Relaxed structures from a DFT study of these cases:
- the reaction Ga(HCOO)2* + F* → Ga vacancy + GaF(HCOO)2(g) at a top Ga atom (originally bonded to 3 F and 2 O) on fluorinated β-Ga2O3(010), with 11.6 F per nm²
- the reaction Ga* + 3 F* → Ga vacancy + GaF3(g) at a top Ga atom (originally bonded to 3 F and 2 O) on fluorinated β-Ga2O3(010), with 11.6 F per nm²
- the reaction Ga* + 3 F* + 2 HCOOH(g) → Ga vacancy + GaF(HCOO)2(g) + 2 HF(g) at a top Ga atom (originally bonded to 3 F and 2 O) on fluorinated β-Ga2O3(010), with 11.6 F per nm²
- the vacancy left by removing a top Ga atom (originally bonded to 3 F and 2 O) and 3 F on fluorinated β-Ga2O3(010), with 11.6 F per nm²
- the reaction Ga(HCOO)* + F* + HCOOH(g) → Ga(HCOO)2* + HF(g) at a top Ga atom (originally bonded to 3 F and 2 O) on fluorinated β-Ga2O3(010), with 11.6 F per nm²
- a top Ga atom (originally bonded to 3 F and 2 O) carrying 1 HCOO (the surface has 1 F fewer) on fluorinated β-Ga2O3(010), with 11.6 F per nm²
- a top Ga atom (originally bonded to 3 F and 2 O) carrying 2 HCOO (the surface has 2 F fewer) on fluorinated β-Ga2O3(010), with 11.6 F per nm²

They can include metastable forms and reference structures, such as a clean host or a free molecule. Learned potentials proposed many of the starting structures, and made any amorphous part.

A slab (2 C, 30 F, 48 Ga, 2 H and 60 O atoms), relaxed in r2SCAN+rVV10 with the first 48 atoms held:
142
Lattice="11.595 0 0 -2.9132 11.8541 0 0 0 30" pbc="T T F"
F 0.421 1.846 6.002
F 6.207 1.847 6.006
F 2.45 10.017 6.001
F 8.243 10.016 6
F 1.438 5.93 6.186
F 7.235 5.929 6.186
F 4.337 5.929 6.371
F 10.134 5.93 6.371
Ga 0.072 5.023 7.224
Ga 5.868 5.022 7.224
Ga 2.802 6.839 7.224
Ga 8.6 6.838 7.224
F 1.545 0.019 7.572
F 7.342 0.02 7.572
Ga 1.18 1.976 7.566
Ga 6.975 1.976 7.567
O 1.456 3.825 7.609
F 4.438 3.794 7.647
O 7.253 3.825 7.608
F 10.237 3.793 7.646
O 1.418 8.035 7.608
O 7.216 8.034 7.609
F -1.565 8.067 7.646
F 4.232 8.066 7.645
Ga 1.692 9.885 7.566
Ga 7.489 9.884 7.566
F 1.327 11.842 7.574
F 7.126 11.844 7.573
O 0.003 5.939 8.832
O 2.871 5.923 8.832
O 5.801 5.938 8.832
O 8.669 5.922 8.832
O 2.711 2.022 8.922
O 8.508 2.022 8.923
Ga 2.882 4.02 8.894
Ga 8.68 4.019 8.893
Ga -0.009 7.841 8.893
Ga 5.79 7.84 8.894
O 0.161 9.838 8.921
O 5.959 9.839 8.92
Ga 4.268 1.071 9.055
Ga 10.066 1.071 9.054
O 0.104 1.823 9.086
O 5.9 1.823 9.087
O 2.77 10.037 9.085
O 8.567 10.038 9.085
Ga -1.396 10.79 9.053
Ga 4.402 10.79 9.053
Ga -0.044 4.849 10.317
Ga 5.766 4.84 10.311
Ga 2.909 7.02 10.316
Ga 8.716 7.013 10.32
O 4.156 3.968 10.373
O 9.953 3.958 10.372
O -1.28 7.906 10.375
O 4.518 7.892 10.378
Ga 1.347 1.86 10.55
O 7.328 3.828 10.472
O 1.535 3.858 10.46
O 1.346 8.034 10.474
O 7.135 8.004 10.464
O 10.066 0.047 10.577
O 4.258 0.082 10.61
Ga 7.132 1.834 10.575
Ga 1.54 10.027 10.573
Ga 7.327 9.994 10.556
O -1.396 11.805 10.58
O 4.413 11.779 10.608
O 0.06 5.901 11.836
O 8.619 5.968 11.844
Ga 8.771 4.047 11.889
Ga 2.971 4.092 11.872
O 5.859 5.85 11.856
O 2.818 6.009 11.866
Ga -0.096 7.817 11.893
Ga 5.701 7.768 11.888
O 2.779 2.097 11.983
O 8.584 2.058 11.987
O 0.09 9.799 11.995
O 5.891 9.763 11.999
Ga 10.156 1.066 12.115
O 5.982 1.906 12.11
O 0.152 1.974 12.052
O 8.516 9.872 12.063
O 2.691 9.959 12.107
Ga -1.489 10.78 12.115
Ga 4.345 1.076 12.19
Ga 4.326 10.785 12.184
O 4.207 4.104 13.372
O 10.02 4.122 13.36
Ga 5.863 4.809 13.367
Ga 0.032 4.914 13.372
Ga 2.823 7.049 13.385
Ga 8.645 6.957 13.383
O -1.332 7.735 13.378
O 4.482 7.732 13.382
Ga 1.405 1.92 13.518
O 7.428 3.888 13.509
O 1.586 3.962 13.47
O 7.084 7.893 13.498
O 1.261 7.972 13.527
Ga 7.264 9.919 13.545
O 1.436 0.018 13.596
Ga 7.237 1.849 13.605
Ga 1.443 10.035 13.607
O 7.234 11.83 13.599
O 4.278 0.09 13.745
O 4.39 11.79 13.74
O 8.68 2.1 14.841
F -0.123 2.175 14.786
O 2.731 2.181 14.847
F 5.71 2.178 14.797
Ga 3.04 4.004 14.811
F 2.996 9.685 14.758
F 8.812 9.693 14.798
Ga 8.945 3.941 14.872
F 0.101 5.943 14.884
F 2.788 5.938 14.87
F 5.903 5.856 14.876
F 8.594 5.906 14.886
Ga 5.608 7.826 14.873
Ga -0.238 7.924 14.88
O 5.935 9.66 14.882
O 0.014 9.774 14.86
Ga 10.089 0.915 15.196
Ga -1.397 10.958 15.204
Ga 4.566 10.793 15.346
Ga 4.138 1.085 15.405
F 0.005 0.013 16.052
O 5.584 0.011 16.163
F 2.717 0.026 16.317
F 8.87 0.004 16.28
F 4.877 7.638 16.449
F 9.66 4.086 16.462
F -0.879 7.766 16.498
O 3.648 4.225 16.574
O 4.29 2.119 17.114
O 3.907 10.411 17.167
C 2.884 11.126 17.174
C 4.064 3.317 17.362
H 2.193 11.114 18.019
H 4.247 3.662 18.387

A slab (2 C, 30 F, 48 Ga, 2 H and 60 O atoms), relaxed in r2SCAN+rVV10 with the first 48 atoms held:
142
Lattice="11.595 0 0 -2.9132 11.8541 0 0 0 30" pbc="T T F"
F 0.421 1.846 6.002
F 6.207 1.847 6.006
F 2.45 10.017 6.001
F 8.243 10.016 6
F 1.438 5.93 6.186
F 7.235 5.929 6.186
F 4.337 5.929 6.371
F 10.134 5.93 6.371
Ga 0.072 5.023 7.224
Ga 5.868 5.022 7.224
Ga 2.802 6.839 7.224
Ga 8.6 6.838 7.224
F 1.545 0.019 7.572
F 7.342 0.02 7.572
Ga 1.18 1.976 7.566
Ga 6.975 1.976 7.567
O 1.456 3.825 7.609
F 4.438 3.794 7.647
O 7.253 3.825 7.608
F 10.237 3.793 7.646
O 1.418 8.035 7.608
O 7.216 8.034 7.609
F -1.565 8.067 7.646
F 4.232 8.066 7.645
Ga 1.692 9.885 7.566
Ga 7.489 9.884 7.566
F 1.327 11.842 7.574
F 7.126 11.844 7.573
O 0.003 5.939 8.832
O 2.871 5.923 8.832
O 5.801 5.938 8.832
O 8.669 5.922 8.832
O 2.711 2.022 8.922
O 8.508 2.022 8.923
Ga 2.882 4.02 8.894
Ga 8.68 4.019 8.893
Ga -0.009 7.841 8.893
Ga 5.79 7.84 8.894
O 0.161 9.838 8.921
O 5.959 9.839 8.92
Ga 4.268 1.071 9.055
Ga 10.066 1.071 9.054
O 0.104 1.823 9.086
O 5.9 1.823 9.087
O 2.77 10.037 9.085
O 8.567 10.038 9.085
Ga -1.396 10.79 9.053
Ga 4.402 10.79 9.053
Ga -0.031 4.848 10.316
Ga 5.762 4.841 10.312
Ga 2.904 7.012 10.321
Ga 8.711 7.019 10.316
O 4.157 3.961 10.369
O 9.959 3.97 10.372
O -1.28 7.901 10.376
O 4.509 7.894 10.374
O 1.537 3.838 10.468
O 7.338 3.851 10.462
O 1.34 8.025 10.476
O 7.132 8.012 10.466
O 4.268 0.076 10.609
O 10.062 0.054 10.582
Ga 1.349 1.841 10.565
Ga 7.14 1.856 10.553
Ga 1.528 10.019 10.571
Ga 7.333 9.999 10.56
O -1.398 11.785 10.602
O 4.411 11.799 10.583
O 0.07 5.884 11.845
O 5.858 5.868 11.849
Ga 2.979 4.058 11.877
Ga 8.783 4.088 11.883
O 2.816 5.979 11.858
O 8.612 6.002 11.857
Ga -0.105 7.802 11.897
Ga 5.683 7.778 11.887
O 2.792 2.064 12.001
O 8.599 2.088 11.965
O 0.084 9.794 11.999
O 5.872 9.767 11.978
Ga 10.164 1.076 12.12
O 0.183 1.936 12.085
O 5.977 1.966 12.067
O 2.681 9.942 12.107
O 8.494 9.886 12.088
Ga 4.307 10.782 12.124
Ga 4.376 1.073 12.185
Ga -1.498 10.779 12.165
O 4.235 4.101 13.357
O 10.027 4.123 13.357
Ga 0.065 4.859 13.364
Ga 5.871 4.85 13.371
Ga 2.811 6.994 13.386
Ga 8.618 7.011 13.391
O -1.336 7.739 13.385
O 4.446 7.729 13.374
Ga 7.277 1.913 13.523
O 1.621 3.914 13.488
O 7.444 3.935 13.491
O 1.27 7.948 13.527
O 7.041 7.931 13.522
Ga 7.195 9.949 13.549
O 7.278 0.013 13.606
Ga 1.442 1.865 13.582
Ga 1.418 10.02 13.602
O 7.187 11.848 13.606
O 4.348 0.079 13.747
O -1.494 11.813 13.701
F 5.784 2.227 14.745
O 8.673 2.13 14.827
F -0.115 2.178 14.777
Ga 3.104 3.955 14.816
O -0.005 9.739 14.831
F 2.975 9.715 14.818
O 5.785 9.736 14.843
F 8.692 9.658 14.832
O 2.831 2.133 14.874
Ga 8.947 3.976 14.868
F 0.126 5.901 14.861
F 2.806 5.891 14.882
F 5.879 5.901 14.875
F 8.586 5.936 14.879
Ga -0.212 7.885 14.875
Ga 5.538 7.888 14.878
Ga 10.028 0.928 15.209
Ga 4.425 10.954 15.217
Ga -1.487 10.83 15.311
Ga 4.356 1.078 15.391
F 5.929 0.002 16.106
F 11.434 0.059 16.083
F 8.677 0.013 16.256
O 2.999 0.022 16.359
F 9.591 4.108 16.487
O 3.87 4.197 16.523
F -0.795 7.666 16.503
F 4.857 7.699 16.477
O 4.585 2.113 17.068
C 4.373 3.32 17.294
O -1.219 10.428 17.276
C -0.215 11.152 17.372
H 4.656 3.699 18.283
H 0.395 11.185 18.276

A slab (2 C, 30 F, 48 Ga, 2 H and 60 O atoms), relaxed in r2SCAN+rVV10 with the first 48 atoms held:
142
Lattice="11.595 0 0 -2.9132 11.8541 0 0 0 30" pbc="T T F"
F 0.421 1.846 6.002
F 6.207 1.847 6.006
F 2.45 10.017 6.001
F 8.243 10.016 6
F 1.438 5.93 6.186
F 7.235 5.929 6.186
F 4.337 5.929 6.371
F 10.134 5.93 6.371
Ga 0.072 5.023 7.224
Ga 5.868 5.022 7.224
Ga 2.802 6.839 7.224
Ga 8.6 6.838 7.224
F 1.545 0.019 7.572
F 7.342 0.02 7.572
Ga 1.18 1.976 7.566
Ga 6.975 1.976 7.567
O 1.456 3.825 7.609
F 4.438 3.794 7.647
O 7.253 3.825 7.608
F 10.237 3.793 7.646
O 1.418 8.035 7.608
O 7.216 8.034 7.609
F -1.565 8.067 7.646
F 4.232 8.066 7.645
Ga 1.692 9.885 7.566
Ga 7.489 9.884 7.566
F 1.327 11.842 7.574
F 7.126 11.844 7.573
O 0.003 5.939 8.832
O 2.871 5.923 8.832
O 5.801 5.938 8.832
O 8.669 5.922 8.832
O 2.711 2.022 8.922
O 8.508 2.022 8.923
Ga 2.882 4.02 8.894
Ga 8.68 4.019 8.893
Ga -0.009 7.841 8.893
Ga 5.79 7.84 8.894
O 0.161 9.838 8.921
O 5.959 9.839 8.92
Ga 4.268 1.071 9.055
Ga 10.066 1.071 9.054
O 0.104 1.823 9.086
O 5.9 1.823 9.087
O 2.77 10.037 9.085
O 8.567 10.038 9.085
Ga -1.396 10.79 9.053
Ga 4.402 10.79 9.053
Ga -0.031 4.848 10.315
Ga 5.762 4.842 10.313
Ga 2.904 7.012 10.321
Ga 8.711 7.019 10.316
O 4.157 3.961 10.369
O 9.959 3.97 10.37
O -1.28 7.902 10.376
O 4.509 7.893 10.374
O 1.537 3.838 10.469
O 7.338 3.851 10.462
O 1.34 8.025 10.476
O 7.132 8.012 10.466
O 4.268 0.076 10.609
O 10.062 0.054 10.582
Ga 1.349 1.842 10.565
Ga 7.139 1.856 10.553
Ga 1.528 10.019 10.571
Ga 7.333 9.999 10.56
O -1.397 11.785 10.602
O 4.411 11.799 10.583
O 0.07 5.885 11.844
O 5.857 5.867 11.85
Ga 2.98 4.058 11.878
Ga 8.782 4.088 11.881
O 2.816 5.979 11.858
O 8.611 6.002 11.857
Ga -0.104 7.803 11.897
Ga 5.683 7.777 11.888
O 2.792 2.064 12
O 8.599 2.088 11.966
O 0.084 9.795 11.999
O 5.872 9.767 11.979
Ga 10.163 1.076 12.12
O 0.184 1.934 12.085
O 5.976 1.966 12.068
O 2.681 9.942 12.107
O 8.493 9.887 12.089
Ga 4.306 10.783 12.125
Ga 4.376 1.072 12.185
Ga -1.499 10.779 12.165
O 4.235 4.101 13.359
O 10.03 4.12 13.35
Ga 5.871 4.849 13.372
Ga 0.066 4.86 13.363
Ga 2.811 6.995 13.385
Ga 8.617 7.009 13.392
O -1.338 7.738 13.384
O 4.446 7.73 13.373
Ga 7.276 1.915 13.524
O 1.621 3.914 13.488
O 7.444 3.934 13.491
O 1.269 7.949 13.525
O 7.041 7.93 13.523
Ga 7.193 9.949 13.548
O 7.278 0.015 13.606
Ga 1.442 1.863 13.581
Ga 1.417 10.019 13.602
O 7.186 11.849 13.606
O 4.348 0.078 13.747
O -1.494 11.811 13.701
F 5.782 2.227 14.747
O 8.671 2.132 14.831
F -0.116 2.176 14.775
Ga 3.101 3.956 14.816
O -0.006 9.738 14.832
F 2.975 9.716 14.819
O 5.784 9.736 14.844
F 8.691 9.657 14.833
O 2.831 2.132 14.872
Ga 8.958 3.974 14.866
F 0.128 5.904 14.859
F 2.807 5.893 14.881
F 5.878 5.901 14.877
F 8.586 5.93 14.881
Ga -0.215 7.884 14.875
Ga 5.535 7.888 14.878
Ga 10.028 0.929 15.21
Ga 4.424 10.954 15.217
Ga -1.488 10.828 15.312
Ga 4.356 1.079 15.39
F 5.93 0.004 16.107
F 11.434 0.06 16.083
F 8.678 0.012 16.257
O 3 0.021 16.358
F 9.654 4.104 16.463
O 3.842 4.193 16.533
F -0.809 7.665 16.5
F 4.851 7.7 16.476
O 4.573 2.113 17.071
C 4.338 3.314 17.306
O -1.22 10.43 17.277
C -0.215 11.154 17.372
H 4.591 3.684 18.306
H 0.395 11.189 18.276

A molecule (2 C, 1 F, 1 Ga, 2 H and 4 O atoms), relaxed in r2SCAN+rVV10:
10
pbc="F F F"
Ga 0.229 0.153 -0.567
F 0.856 0.573 -2.126
O 0.167 -1.88 -0.489
C -1.084 -1.761 -0.475
O -1.593 -0.595 -0.493
H -1.735 -2.638 -0.447
O 1.391 0.46 0.995
C 0.799 1.57 1.183
O -0.134 1.901 0.41
H 1.106 2.217 2.008
